Relaxed structures from a DFT study of interstitial Ti in TiSi2 (Cmcm)

They can include metastable forms and reference structures, such as a clean host or a free molecule. Learned potentials proposed many of the starting structures, and made any amorphous part.

A periodic cell (Si72Ti37), relaxed in r2SCAN:
109
Lattice="10.5808 0 0 0 0 10.6955 0 -13.514 0" pbc="T T T"
Si 1.763 -3.385 0.833
Ti 3.639 -1.443 0.766
Ti 10.467 -1.443 0.766
Si 5.303 -12.752 0.881
Si 8.803 -12.752 0.881
Si 1.763 -11.097 0.892
Si 7.053 -10.135 0.893
Si 3.767 -10.035 0.896
Si 10.34 -10.035 0.896
Ti 1.763 -8.208 0.895
Ti 5.316 -8.11 0.892
Ti 8.79 -8.11 0.892
Si 0.004 -5.958 0.891
Si 3.521 -5.958 0.891
Si 7.053 -5.967 0.894
Si 5.312 -3.416 0.874
Si 8.795 -3.416 0.874
Ti 7.053 -1.409 0.9
Si 1.763 -13.313 1.05
Ti 0.023 -12.106 2.636
Ti 3.503 -12.106 2.636
Ti 7.053 -12.11 2.679
Si 5.322 -10.128 2.717
Si 8.784 -10.128 2.717
Si 0 -7.525 2.678
Si 3.526 -7.525 2.678
Si 7.053 -7.544 2.686
Ti 5.287 -5.368 2.678
Ti 8.82 -5.368 2.678
Ti 1.763 -5.334 2.678
Si 3.599 -3.37 2.679
Si 7.053 -3.387 2.679
Si 10.507 -3.37 2.679
Ti 1.763 -1.538 2.734
Si 5.267 -0.785 2.681
Si 8.839 -0.785 2.681
Si 1.763 -10.049 2.918
Si 1.763 -12.988 4.341
Ti 7.053 -1.402 4.448
Si 5.281 -12.727 4.459
Si 8.825 -12.728 4.459
Si 3.564 -10.146 4.487
Si 7.053 -10.138 4.476
Si 10.542 -10.146 4.487
Ti 5.292 -8.15 4.461
Ti 8.815 -8.15 4.461
Ti 1.763 -8.109 4.479
Si 7.053 -5.966 4.458
Si 3.531 -5.949 4.461
Si 10.575 -5.949 4.461
Si 1.763 -3.383 4.546
Si 5.308 -3.402 4.478
Si 8.798 -3.402 4.478
Ti 3.624 -1.404 4.592
Ti 10.483 -1.404 4.592
Ti 0.01 -12.129 6.231
Ti 3.516 -12.129 6.231
Ti 7.053 -12.105 6.24
Si 1.763 -10.14 6.229
Si 5.305 -10.137 6.237
Si 8.801 -10.137 6.237
Si 3.541 -7.54 6.236
Si 7.053 -7.55 6.238
Si 10.565 -7.54 6.236
Ti 1.763 -5.378 6.242
Ti 5.298 -5.385 6.244
Ti 8.809 -5.385 6.244
Si 7.053 -3.388 6.248
Si 3.548 -3.408 6.261
Si 10.558 -3.408 6.261
Si 1.763 -0.781 6.277
Si 5.33 -0.774 6.266
Si 8.776 -0.774 6.266
Si 1.763 -12.71 8.025
Si 5.282 -12.695 8.024
Si 8.824 -12.695 8.024
Si 3.564 -10.144 7.985
Si 7.053 -10.132 7.999
Si 10.543 -10.144 7.985
Ti 5.294 -8.152 8.015
Ti 8.812 -8.152 8.015
Ti 1.763 -8.122 7.989
Si 3.532 -5.965 8.02
Si 7.053 -5.967 8.018
Si 10.574 -5.965 8.02
Si 1.763 -3.396 8.021
Si 5.306 -3.407 8.023
Si 8.801 -3.407 8.023
Ti 3.552 -1.418 8.014
Ti 7.053 -1.406 8.019
Ti 10.555 -1.418 8.014
Si 1.763 -10.032 9.574
Si 1.763 -0.866 9.71
Ti 0.032 -12.098 9.844
Ti 3.494 -12.098 9.844
Ti 7.053 -12.094 9.797
Si 5.32 -10.122 9.761
Si 8.787 -10.121 9.761
Si 3.528 -7.539 9.802
Si 7.053 -7.541 9.793
Si 10.579 -7.538 9.802
Ti 1.763 -5.382 9.804
Ti 5.296 -5.39 9.798
Ti 8.811 -5.39 9.798
Si 3.543 -3.419 9.783
Si 7.053 -3.393 9.793
Si 10.564 -3.419 9.783
Si 5.329 -0.785 9.768
Si 8.777 -0.785 9.768

A periodic cell (Si72Ti37), relaxed in r2SCAN:
109
Lattice="10.5808 0 0 0 0 10.6955 0 -13.514 0" pbc="T T T"
Ti 1.763 -8.039 0.716
Si 3.566 -10.172 0.84
Si 10.541 -10.175 0.838
Si 5.276 -12.705 0.893
Si 8.832 -12.705 0.893
Si 1.764 -12.628 0.921
Si 7.054 -10.137 0.863
Ti 5.309 -8.146 0.878
Ti 8.799 -8.146 0.878
Si 3.533 -5.994 0.905
Si 7.054 -5.953 0.889
Si 10.576 -5.993 0.905
Si 1.764 -3.4 0.884
Si 5.296 -3.384 0.895
Si 8.811 -3.384 0.895
Ti 3.544 -1.407 0.874
Ti 7.054 -1.394 0.896
Ti 10.564 -1.408 0.874
Ti 1.761 -9.75 2.535
Si 5.327 -10.112 2.635
Si 8.781 -10.111 2.635
Si 1.763 -0.93 2.571
Ti 0.006 -12.118 2.734
Ti 3.52 -12.117 2.734
Ti 7.054 -12.108 2.67
Si 0.07 -7.62 2.672
Si 3.458 -7.623 2.672
Si 7.054 -7.525 2.662
Ti 1.764 -5.368 2.668
Ti 5.29 -5.37 2.67
Ti 8.818 -5.37 2.67
Si 3.533 -3.406 2.664
Si 7.054 -3.382 2.67
Si 10.575 -3.406 2.664
Si 5.285 -0.769 2.67
Si 8.823 -0.769 2.669
Si 1.764 -11.062 4.439
Si 3.732 -9.985 4.415
Si 10.375 -9.985 4.417
Si 0.005 -6.002 4.442
Si 3.522 -6.003 4.441
Si 1.763 -13.228 4.481
Si 5.303 -12.74 4.466
Si 8.805 -12.74 4.466
Si 7.053 -10.126 4.452
Ti 5.338 -8.098 4.468
Ti 8.769 -8.098 4.468
Si 7.054 -5.942 4.452
Si 1.764 -3.441 4.457
Si 5.3 -3.406 4.451
Si 8.807 -3.406 4.451
Ti 3.555 -1.474 4.46
Ti 10.552 -1.474 4.46
Ti 7.054 -1.406 4.452
Ti 1.763 -8.108 4.614
Ti 0.028 -12.1 6.209
Ti 3.498 -12.1 6.209
Ti 7.054 -12.114 6.242
Si 7.054 -7.512 6.248
Ti 5.299 -5.364 6.24
Ti 8.808 -5.364 6.24
Si 3.534 -3.408 6.244
Si 7.054 -3.376 6.242
Si 10.573 -3.408 6.245
Si 5.295 -0.803 6.244
Si 8.812 -0.803 6.244
Si 5.315 -10.119 6.262
Si 8.792 -10.119 6.262
Si 3.571 -7.513 6.28
Si 10.536 -7.513 6.28
Ti 1.764 -5.38 6.258
Si 1.764 -1.033 6.325
Si 1.763 -10.042 6.494
Si 1.764 -12.785 7.987
Si 5.286 -12.728 8.009
Si 8.822 -12.728 8.009
Si 3.574 -10.138 8.046
Si 7.053 -10.146 8.031
Si 10.534 -10.138 8.046
Ti 5.316 -8.148 8.024
Ti 8.791 -8.148 8.024
Si 3.545 -5.915 8.028
Si 7.054 -5.947 8.028
Si 10.563 -5.915 8.028
Si 1.764 -3.405 8.04
Si 5.298 -3.389 8.027
Si 8.809 -3.389 8.027
Ti 3.546 -1.418 8.044
Ti 7.054 -1.394 8.024
Ti 10.562 -1.418 8.044
Ti 1.763 -8.109 8.062
Ti 3.531 -12.135 9.771
Ti 7.054 -12.126 9.801
Ti 10.577 -12.136 9.77
Si 1.764 -10.152 9.803
Si 5.305 -10.13 9.812
Si 8.802 -10.13 9.811
Si 3.584 -7.516 9.771
Si 7.054 -7.528 9.809
Si 10.524 -7.516 9.771
Ti 1.764 -5.373 9.8
Ti 5.301 -5.353 9.81
Ti 8.806 -5.353 9.81
Si 3.533 -3.385 9.813
Si 7.054 -3.367 9.809
Si 10.574 -3.385 9.813
Si 1.763 -0.756 9.83
Si 5.303 -0.776 9.809
Si 8.804 -0.776 9.809

A periodic cell (Si72Ti37), relaxed in r2SCAN:
109
Lattice="10.5808 0 0 0 0 10.6955 0 -13.514 0" pbc="T T T"
Si 1.762 -3.547 0.759
Si 5.289 -12.745 0.883
Si 8.816 -12.745 0.883
Si 1.762 -11.412 0.88
Si 7.053 -10.121 0.883
Si 3.659 -9.992 0.897
Si 10.447 -9.992 0.898
Ti 1.762 -8.113 0.88
Ti 5.317 -8.096 0.878
Ti 8.789 -8.096 0.878
Si 3.538 -5.971 0.886
Si 7.053 -5.973 0.879
Si 10.567 -5.971 0.886
Si 5.338 -3.447 0.858
Si 8.768 -3.447 0.858
Ti 3.631 -1.569 0.882
Ti 10.474 -1.569 0.882
Ti 7.053 -1.416 0.889
Ti 1.762 -0.003 1.784
Ti 7.053 -12.099 2.675
Ti 3.63 -11.947 2.682
Ti 10.475 -11.947 2.682
Si 5.337 -10.069 2.705
Si 8.768 -10.069 2.705
Si 3.538 -7.543 2.677
Si 7.053 -7.542 2.685
Si 10.567 -7.543 2.678
Ti 1.762 -5.4 2.683
Ti 5.317 -5.419 2.686
Ti 8.788 -5.419 2.686
Si 3.662 -3.523 2.666
Si 10.444 -3.523 2.666
Si 7.053 -3.394 2.681
Si 1.762 -2.111 2.683
Si 5.289 -0.77 2.681
Si 8.816 -0.77 2.681
Si 1.762 -9.968 2.801
Si 1.762 -12.855 4.31
Ti 0.008 -1.431 4.416
Ti 3.517 -1.431 4.416
Si 5.299 -12.723 4.472
Si 8.807 -12.723 4.472
Si 3.542 -10.09 4.484
Si 7.053 -10.128 4.484
Si 10.564 -10.09 4.484
Ti 1.762 -8.081 4.486
Ti 5.301 -8.128 4.476
Ti 8.805 -8.128 4.476
Si 3.54 -5.977 4.469
Si 7.053 -5.968 4.475
Si 10.565 -5.977 4.469
Si 5.306 -3.397 4.479
Si 8.8 -3.397 4.479
Ti 7.053 -1.403 4.462
Si 1.762 -3.504 4.574
Ti 0.017 -12.11 6.22
Ti 3.507 -12.11 6.22
Si 1.762 -10.116 6.231
Si 5.295 -10.13 6.244
Si 8.81 -10.13 6.244
Si 3.542 -7.553 6.247
Si 7.053 -7.552 6.246
Si 10.564 -7.553 6.247
Ti 5.295 -5.364 6.241
Ti 8.811 -5.364 6.241
Si 7.053 -3.377 6.247
Si 1.762 -0.757 6.218
Si 5.268 -0.795 6.239
Si 8.837 -0.795 6.239
Ti 7.053 -12.121 6.255
Ti 1.762 -5.395 6.256
Si 3.542 -3.377 6.253
Si 10.563 -3.377 6.253
Si 1.762 -12.758 8.042
Si 5.268 -12.719 8.02
Si 8.837 -12.719 8.02
Si 3.542 -10.137 8.007
Si 7.053 -10.138 8.012
Si 10.564 -10.137 8.007
Ti 5.295 -8.151 8.018
Ti 8.811 -8.151 8.018
Ti 1.762 -8.12 8.003
Si 3.542 -5.962 8.012
Si 7.053 -5.964 8.013
Si 10.564 -5.962 8.012
Si 1.762 -3.398 8.029
Si 5.295 -3.385 8.015
Si 8.81 -3.385 8.015
Ti 0.017 -1.405 8.04
Ti 3.507 -1.405 8.04
Ti 7.053 -1.394 8.004
Si 1.762 -10.011 9.688
Ti 0.008 -12.084 9.843
Ti 3.517 -12.084 9.843
Ti 7.053 -12.112 9.797
Si 5.305 -10.118 9.781
Si 8.8 -10.118 9.781
Si 3.54 -7.537 9.79
Si 7.053 -7.548 9.784
Si 10.565 -7.537 9.79
Ti 1.762 -5.434 9.772
Ti 5.301 -5.388 9.783
Ti 8.804 -5.388 9.783
Si 3.542 -3.425 9.774
Si 7.053 -3.387 9.775
Si 10.563 -3.425 9.774
Si 5.299 -0.792 9.787
Si 8.806 -0.792 9.787
Si 1.762 -0.66 9.95

A periodic cell (Si72Ti37), relaxed in r2SCAN:
109
Lattice="10.5808 0 0 0 0 10.6955 0 -13.514 0" pbc="T T T"
Ti 10.01 -1.839 0.253
Si 1.69 -3.332 0.839
Si 8.867 -12.818 0.906
Si 5.333 -12.716 0.904
Si 0.02 -10.122 0.92
Si 3.566 -10.089 0.905
Si 7.077 -10.119 0.907
Ti 1.772 -8.137 0.896
Ti 5.3 -8.129 0.898
Ti 8.825 -8.139 0.901
Si 3.519 -5.955 0.898
Si 7.032 -5.995 0.895
Si 10.566 -5.97 0.875
Si 8.579 -3.646 0.91
Si 5.261 -3.406 0.892
Ti 3.572 -1.365 0.925
Ti 7.002 -1.434 0.879
Si 1.937 -12.545 0.958
Ti 0.471 -0.933 1.485
Si 10.531 -3.331 2.617
Ti 7.09 -12.103 2.682
Ti 3.647 -12.016 2.729
Si 1.811 -10.074 2.692
Si 5.335 -10.081 2.692
Si 8.84 -10.113 2.688
Si 7.055 -7.557 2.683
Si 0.011 -7.535 2.675
Si 3.53 -7.53 2.678
Ti 5.272 -5.375 2.68
Ti 8.799 -5.401 2.701
Ti 1.744 -5.336 2.654
Si 3.511 -3.36 2.68
Si 7.008 -3.398 2.711
Si 8.825 -0.854 2.683
Si 5.326 -0.761 2.698
Ti 0.066 -12.043 2.763
Si 2.132 -0.558 2.921
Si 5.337 -12.705 4.488
Si 8.836 -12.716 4.456
Si 0.024 -10.103 4.471
Si 3.56 -10.085 4.493
Si 7.077 -10.118 4.466
Ti 1.778 -8.127 4.465
Ti 5.305 -8.125 4.467
Ti 8.827 -8.13 4.46
Si 0.011 -5.957 4.455
Si 3.519 -5.952 4.452
Si 7.043 -5.973 4.459
Si 1.768 -3.365 4.451
Si 5.279 -3.404 4.463
Si 8.828 -3.375 4.454
Ti 0.055 -1.363 4.5
Ti 7.068 -1.4 4.463
Si 1.84 -12.525 4.575
Ti 3.624 -1.399 4.569
Ti 7.064 -12.085 6.234
Si 8.834 -10.102 6.245
Si 0.009 -7.559 6.231
Si 7.06 -7.551 6.24
Si 3.534 -7.539 6.239
Ti 1.77 -5.377 6.223
Ti 5.281 -5.384 6.23
Ti 8.814 -5.384 6.22
Si 3.532 -3.394 6.235
Si 7.038 -3.404 6.214
Si 10.579 -3.391 6.218
Ti 0.018 -12.088 6.257
Ti 3.569 -12.077 6.303
Si 1.784 -10.098 6.267
Si 5.312 -10.097 6.257
Si 5.303 -0.753 6.266
Si 1.79 -0.736 6.265
Si 8.811 -0.746 6.251
Si 5.317 -12.704 8.042
Si 8.814 -12.556 7.969
Si 0.016 -10.132 8.044
Si 3.542 -10.11 8.044
Si 7.066 -10.105 8.027
Ti 8.827 -8.151 8.024
Ti 1.773 -8.144 8.028
Ti 5.297 -8.132 8.026
Si 0.006 -5.999 8.005
Si 3.53 -5.974 8.013
Si 7.033 -5.973 8.007
Si 1.799 -3.397 7.97
Si 5.257 -3.408 8.009
Si 8.762 -3.4 7.98
Ti 6.984 -1.414 7.951
Ti 10.556 -1.419 7.985
Si 1.766 -12.742 8.083
Ti 3.512 -1.392 8.056
Si 0.03 -3.655 9.557
Si 8.566 -0.611 9.612
Ti 3.567 -12.079 9.814
Ti 7.051 -12.061 9.811
Si 1.782 -10.121 9.824
Si 5.309 -10.099 9.813
Si 8.837 -10.114 9.824
Si 0.008 -7.565 9.805
Si 7.053 -7.558 9.799
Si 3.534 -7.541 9.808
Ti 1.788 -5.412 9.784
Ti 5.267 -5.38 9.8
Ti 8.777 -5.445 9.759
Si 3.507 -3.369 9.818
Si 7.005 -3.4 9.751
Si 5.278 -0.781 9.807
Ti 0 -12.135 9.852
Si 1.698 -0.787 9.9

A periodic cell (Si72Ti37), relaxed in r2SCAN:
109
Lattice="10.5808 0 0 0 0 10.6955 0 -13.514 0" pbc="T T T"
Si 1.832 -3.379 0.544
Ti 3.651 -1.336 0.533
Si 5.306 -3.363 0.815
Si 8.723 -3.375 0.772
Si 1.787 -12.772 0.881
Si 5.324 -12.688 0.851
Si 8.844 -12.689 0.887
Si 0.021 -10.113 0.893
Si 3.53 -10.083 0.864
Si 7.066 -10.104 0.891
Ti 1.758 -8.102 0.885
Ti 5.281 -8.111 0.884
Ti 8.817 -8.126 0.888
Si 7.005 -5.968 0.876
Si 3.499 -5.919 0.875
Si 10.55 -5.939 0.886
Ti 0.009 -1.427 0.883
Ti 7.038 -1.365 0.879
Ti 0.035 -12.098 2.667
Ti 7.054 -12.087 2.667
Ti 3.619 -11.981 2.667
Si 1.781 -10.08 2.667
Si 5.304 -10.062 2.667
Si 8.839 -10.113 2.667
Si 3.512 -7.488 2.667
Si 7.029 -7.543 2.667
Si 10.578 -7.513 2.667
Ti 8.7 -5.438 2.667
Ti 1.731 -5.261 2.667
Ti 5.243 -5.289 2.667
Si 10.018 -3.474 2.667
Si 6.995 -3.339 2.667
Si 3.716 -3.111 2.667
Si 1.433 -2.735 2.668
Ti 2.513 -0.761 2.667
Si 5.154 -0.761 2.667
Si 8.825 -0.738 2.667
Si 8.844 -12.689 4.447
Si 0.021 -10.113 4.442
Si 7.066 -10.104 4.444
Ti 8.817 -8.126 4.446
Si 10.55 -5.939 4.449
Si 1.787 -12.773 4.454
Si 5.324 -12.688 4.484
Si 3.531 -10.083 4.47
Ti 1.758 -8.102 4.45
Ti 5.281 -8.111 4.451
Si 7.005 -5.968 4.458
Si 3.499 -5.919 4.46
Si 5.306 -3.363 4.52
Ti 0.01 -1.427 4.451
Ti 7.037 -1.365 4.456
Si 8.723 -3.375 4.563
Si 1.832 -3.381 4.79
Ti 3.65 -1.336 4.801
Ti 0.02 -12.084 6.227
Ti 7.101 -12.062 6.234
Si 1.77 -10.085 6.235
Si 5.31 -10.085 6.232
Si 8.836 -10.092 6.224
Si 3.526 -7.531 6.228
Si 7.051 -7.548 6.233
Si 10.569 -7.537 6.226
Ti 5.294 -5.37 6.248
Ti 8.785 -5.37 6.241
Si 8.839 -0.761 6.216
Ti 3.551 -12.054 6.264
Ti 1.739 -5.397 6.277
Si 3.594 -3.404 6.332
Si 7.033 -3.362 6.269
Si 10.533 -3.386 6.261
Si 1.735 -0.722 6.295
Si 5.398 -0.678 6.32
Si 8.85 -12.708 8.015
Si 1.765 -12.628 8.015
Si 5.345 -12.563 8.015
Si 0.004 -10.105 8.015
Si 3.541 -10.091 8.015
Si 7.072 -10.095 8.015
Ti 1.757 -8.114 8.015
Ti 5.297 -8.116 8.015
Ti 8.819 -8.126 8.015
Si 3.534 -5.965 8.015
Si 7.049 -5.97 8.015
Si 10.545 -5.97 8.015
Si 1.746 -3.366 8.015
Si 5.342 -3.363 8.015
Si 8.803 -3.387 8.015
Ti 3.557 -1.375 8.015
Ti 7.116 -1.374 8.015
Ti 10.562 -1.388 8.015
Si 3.594 -3.404 9.698
Si 1.735 -0.721 9.735
Si 5.399 -0.678 9.71
Ti 0.02 -12.084 9.803
Ti 3.551 -12.054 9.765
Ti 7.101 -12.061 9.796
Si 1.77 -10.085 9.795
Si 5.31 -10.085 9.798
Si 8.836 -10.092 9.806
Si 3.526 -7.531 9.802
Si 7.051 -7.548 9.797
Si 10.569 -7.537 9.804
Ti 1.739 -5.397 9.753
Ti 5.294 -5.37 9.782
Ti 8.785 -5.37 9.789
Si 7.033 -3.361 9.761
Si 10.533 -3.386 9.769
Si 8.839 -0.761 9.814

A periodic cell (Si72Ti37), relaxed in r2SCAN:
109
Lattice="10.5808 0 0 0 0 10.6955 0 -13.514 0" pbc="T T T"
Si 8.887 -3.547 0.685
Si 8.839 -12.521 0.795
Si 3.593 -6.012 0.837
Si 7.034 -6.003 0.846
Si 1.842 -3.382 0.829
Si 5.289 -3.393 0.834
Si 1.793 -12.787 0.906
Si 5.316 -12.723 0.874
Si 3.552 -10.151 0.88
Si 0.035 -10.116 0.877
Si 7.072 -10.115 0.875
Ti 5.313 -8.171 0.877
Ti 1.79 -8.147 0.872
Ti 8.851 -8.131 0.879
Si 0.029 -5.913 0.922
Ti 3.578 -1.401 0.872
Ti 7.114 -1.425 0.917
Ti 10.547 -1.415 0.882
Ti 0.054 -12.061 2.665
Ti 3.555 -12.126 2.665
Ti 7.053 -12.051 2.665
Si 1.802 -10.118 2.665
Si 5.303 -10.124 2.665
Si 8.844 -10.078 2.665
Si 0.035 -7.569 2.665
Si 3.565 -7.561 2.665
Si 7.062 -7.544 2.665
Ti 1.966 -5.501 2.665
Ti 5.277 -5.409 2.665
Ti 8.69 -5.417 2.665
Ti 0.183 -3.78 2.665
Si 6.817 -3.479 2.665
Si 3.53 -3.373 2.665
Si 8.864 -2.469 2.665
Si 1.758 -0.937 2.665
Si 5.319 -0.769 2.665
Si 8.833 -0.298 2.665
Si 1.793 -12.787 4.424
Si 3.552 -10.151 4.45
Si 0.029 -5.912 4.408
Ti 7.114 -1.425 4.413
Ti 10.547 -1.415 4.448
Si 5.316 -12.723 4.456
Si 8.839 -12.521 4.535
Si 0.035 -10.116 4.453
Si 7.072 -10.115 4.456
Ti 5.313 -8.171 4.454
Ti 1.79 -8.147 4.458
Ti 8.851 -8.131 4.451
Si 3.593 -6.012 4.494
Si 7.034 -6.003 4.485
Si 1.842 -3.382 4.502
Si 5.289 -3.393 4.497
Ti 3.578 -1.401 4.458
Si 8.888 -3.547 4.645
Ti 0.051 -12.121 6.24
Ti 3.546 -12.133 6.225
Ti 7.063 -12.103 6.249
Si 1.794 -10.133 6.227
Si 5.308 -10.143 6.234
Si 8.847 -10.114 6.238
Si 3.558 -7.591 6.244
Si 7.072 -7.587 6.24
Si 0.035 -7.525 6.218
Si 1.783 -0.817 6.226
Si 5.333 -0.797 6.225
Si 8.835 -0.748 6.218
Ti 1.815 -5.381 6.255
Ti 5.314 -5.374 6.257
Ti 8.819 -5.419 6.285
Si 0.058 -3.398 6.275
Si 3.551 -3.39 6.25
Si 7.059 -3.39 6.252
Si 1.8 -12.748 8.013
Si 5.3 -12.739 8.013
Si 8.846 -12.712 8.013
Si 3.548 -10.159 8.013
Si 0.034 -10.137 8.013
Si 7.075 -10.135 8.013
Ti 1.783 -8.165 8.013
Ti 5.312 -8.174 8.013
Ti 8.856 -8.155 8.013
Si 0.044 -5.978 8.013
Si 3.555 -6.001 8.013
Si 7.059 -6.007 8.013
Si 1.818 -3.393 8.013
Si 5.315 -3.38 8.013
Si 8.843 -3.394 8.013
Ti 0.02 -1.403 8.013
Ti 3.561 -1.397 8.013
Ti 7.085 -1.389 8.013
Ti 8.819 -5.419 9.741
Ti 0.051 -12.121 9.786
Ti 3.546 -12.133 9.801
Ti 7.063 -12.103 9.777
Si 1.794 -10.133 9.799
Si 5.308 -10.143 9.792
Si 8.847 -10.114 9.788
Si 3.558 -7.591 9.782
Si 7.072 -7.587 9.786
Si 0.035 -7.525 9.807
Ti 1.815 -5.381 9.771
Ti 5.314 -5.374 9.769
Si 0.058 -3.398 9.751
Si 3.552 -3.39 9.775
Si 7.059 -3.39 9.774
Si 1.783 -0.817 9.799
Si 5.333 -0.797 9.8
Si 8.835 -0.748 9.808

A periodic cell (Si72Ti37), relaxed in r2SCAN:
109
Lattice="10.5808 0 0 0 0 10.6955 0 -13.514 0" pbc="T T T"
Si 5.342 -3.409 0.83
Si 8.766 -3.409 0.83
Si 1.763 -12.725 0.881
Si 5.295 -12.746 0.886
Si 8.812 -12.746 0.886
Si 7.054 -10.15 0.884
Si 3.532 -10.135 0.89
Si 10.576 -10.135 0.89
Ti 5.288 -8.169 0.877
Ti 8.819 -8.169 0.877
Ti 1.763 -8.142 0.888
Si 3.56 -6 0.868
Si 7.054 -6.026 0.852
Si 10.547 -6 0.868
Si 1.763 -3.426 0.914
Ti 0.012 -1.432 0.929
Ti 3.515 -1.432 0.929
Ti 7.054 -1.408 0.862
Ti 1.764 -5.5 2.586
Ti 5.362 -5.435 2.639
Ti 8.745 -5.435 2.639
Si 3.794 -3.531 2.593
Si 10.313 -3.531 2.593
Si 7.054 -3.391 2.616
Ti 3.547 -12.097 2.665
Ti 7.054 -12.115 2.667
Ti 10.56 -12.097 2.665
Si 1.763 -10.109 2.664
Si 5.299 -10.13 2.67
Si 8.808 -10.13 2.67
Si 3.542 -7.551 2.678
Si 7.054 -7.599 2.654
Si 10.565 -7.551 2.678
Si 5.306 -0.795 2.671
Si 8.801 -0.795 2.671
Si 1.763 -0.601 2.761
Ti 1.763 -2.95 3.507
Si 1.763 -12.425 4.432
Ti 5.295 -8.159 4.447
Ti 8.812 -8.159 4.447
Ti 1.763 -8.144 4.447
Si 7.054 -6.028 4.449
Si 0.017 -5.891 4.419
Si 3.51 -5.891 4.419
Si 5.385 -3.43 4.429
Si 8.723 -3.43 4.429
Si 5.309 -12.718 4.457
Si 8.799 -12.719 4.457
Si 3.538 -10.108 4.451
Si 7.054 -10.138 4.451
Si 10.569 -10.108 4.451
Ti 3.616 -1.356 4.513
Ti 7.054 -1.42 4.456
Ti 10.491 -1.356 4.513
Si 1.763 -2.604 5.944
Ti 7.054 -12.104 6.249
Si 1.763 -10.076 6.241
Si 5.298 -10.112 6.237
Si 8.81 -10.112 6.237
Si 7.054 -7.59 6.236
Si 0.005 -7.52 6.204
Si 3.522 -7.52 6.204
Ti 5.328 -5.423 6.231
Ti 8.779 -5.423 6.231
Ti 1.763 -5.324 6.231
Si 3.788 -3.495 6.192
Si 10.319 -3.496 6.192
Si 1.763 -0.373 6.22
Ti 3.555 -12.053 6.258
Ti 10.553 -12.053 6.258
Si 7.054 -3.394 6.26
Si 5.329 -0.751 6.257
Si 8.779 -0.751 6.257
Si 5.295 -12.717 8.042
Si 8.813 -12.717 8.042
Si 3.532 -10.116 8.023
Si 7.054 -10.138 8.024
Si 10.576 -10.116 8.023
Ti 5.284 -8.152 8.012
Ti 8.824 -8.152 8.012
Ti 1.763 -8.138 8.013
Si 0.001 -5.988 8.01
Si 3.526 -5.988 8.01
Si 7.054 -6.007 8.019
Si 5.299 -3.402 8.05
Si 8.808 -3.402 8.05
Ti 0.035 -1.433 7.965
Ti 3.491 -1.433 7.965
Ti 7.054 -1.409 8.04
Si 1.763 -12.591 8.098
Si 1.763 -3.46 8.178
Ti 3.54 -12.113 9.82
Ti 7.054 -12.128 9.808
Ti 10.567 -12.113 9.82
Si 1.763 -10.116 9.813
Si 5.293 -10.134 9.802
Si 8.815 -10.134 9.802
Si 3.53 -7.576 9.79
Si 7.054 -7.602 9.785
Si 10.578 -7.576 9.79
Ti 1.763 -5.406 9.814
Ti 5.301 -5.386 9.779
Ti 8.807 -5.386 9.779
Si 3.536 -3.395 9.832
Si 7.054 -3.398 9.77
Si 10.572 -3.395 9.832
Si 1.763 -0.794 9.8
Si 5.264 -0.808 9.799
Si 8.844 -0.808 9.799

A periodic cell (Si72Ti37), relaxed in r2SCAN:
109
Lattice="10.5808 0 0 0 0 10.6955 0 -13.514 0" pbc="T T T"
Si 8.875 -3.5 0.637
Si 1.849 -3.578 0.651
Si 1.755 -12.675 0.847
Si 8.806 -12.554 0.816
Ti 10.524 -1.347 0.798
Si 5.283 -12.755 0.891
Si 0.005 -10.107 0.88
Si 3.534 -10.14 0.886
Si 7.052 -10.114 0.884
Ti 1.778 -8.161 0.877
Ti 5.304 -8.156 0.895
Ti 8.829 -8.14 0.889
Si 3.548 -6.002 0.857
Si 7.073 -5.984 0.887
Si 0.045 -5.902 0.884
Si 5.265 -3.413 0.876
Ti 3.489 -1.445 0.895
Ti 7.104 -1.438 0.931
Ti 3.522 -12.119 2.672
Ti 7.027 -12.07 2.672
Ti 0.001 -12.043 2.672
Si 1.776 -10.112 2.672
Si 5.285 -10.12 2.672
Si 8.813 -10.082 2.672
Si 3.529 -7.553 2.672
Si 0.011 -7.503 2.672
Si 7.076 -7.545 2.672
Ti 1.847 -5.499 2.672
Ti 5.278 -5.414 2.672
Ti 8.826 -5.321 2.672
Si 6.89 -3.473 2.672
Si 3.511 -3.429 2.672
Ti 0.921 -2.941 2.672
Si 9.087 -2.596 2.672
Si 5.269 -0.815 2.672
Si 1.703 -0.616 2.672
Si 8.804 -0.371 2.672
Ti 5.304 -8.156 4.45
Ti 3.489 -1.445 4.45
Ti 7.103 -1.438 4.414
Si 5.283 -12.755 4.454
Si 1.755 -12.676 4.498
Si 8.806 -12.554 4.528
Si 0.005 -10.107 4.465
Si 3.534 -10.14 4.458
Si 7.052 -10.114 4.461
Ti 1.778 -8.161 4.468
Ti 8.829 -8.14 4.455
Si 3.548 -6.002 4.488
Si 7.073 -5.984 4.457
Si 0.045 -5.902 4.46
Si 5.265 -3.413 4.469
Ti 10.524 -1.347 4.547
Si 1.849 -3.578 4.694
Si 8.875 -3.5 4.707
Ti 3.542 -12.121 6.239
Ti 7.029 -12.104 6.247
Si 1.774 -10.123 6.24
Si 5.293 -10.132 6.235
Si 8.818 -10.111 6.243
Si 0.015 -7.559 6.22
Si 3.553 -7.599 6.24
Si 7.061 -7.572 6.234
Ti 5.317 -5.385 6.244
Si 7.035 -3.394 6.246
Si 1.773 -0.787 6.25
Si 5.297 -0.819 6.219
Ti 0.007 -12.091 6.269
Ti 1.803 -5.436 6.322
Ti 8.828 -5.421 6.277
Si 0.036 -3.413 6.326
Si 3.582 -3.402 6.285
Si 8.792 -0.729 6.251
Si 5.287 -12.767 8.02
Si 1.785 -12.72 8.02
Si 8.8 -12.684 8.02
Si 0.01 -10.127 8.02
Si 3.537 -10.15 8.02
Si 7.053 -10.135 8.02
Ti 1.776 -8.16 8.02
Ti 5.309 -8.169 8.02
Ti 8.826 -8.148 8.02
Si 0.005 -6.017 8.02
Si 3.584 -6.027 8.02
Si 7.053 -6 8.02
Si 1.822 -3.391 8.02
Si 5.326 -3.4 8.02
Si 8.804 -3.394 8.02
Ti 0.003 -1.403 8.02
Ti 3.55 -1.406 8.02
Ti 7.05 -1.405 8.02
Ti 1.803 -5.436 9.718
Si 0.036 -3.413 9.714
Ti 0.007 -12.091 9.771
Ti 3.542 -12.121 9.802
Ti 7.029 -12.104 9.793
Si 1.774 -10.123 9.8
Si 5.293 -10.132 9.805
Si 8.818 -10.111 9.797
Si 0.015 -7.559 9.82
Si 3.553 -7.599 9.8
Si 7.061 -7.572 9.806
Ti 5.317 -5.385 9.796
Ti 8.828 -5.421 9.763
Si 3.582 -3.403 9.756
Si 7.035 -3.394 9.794
Si 1.773 -0.786 9.791
Si 5.297 -0.819 9.821
Si 8.792 -0.729 9.79
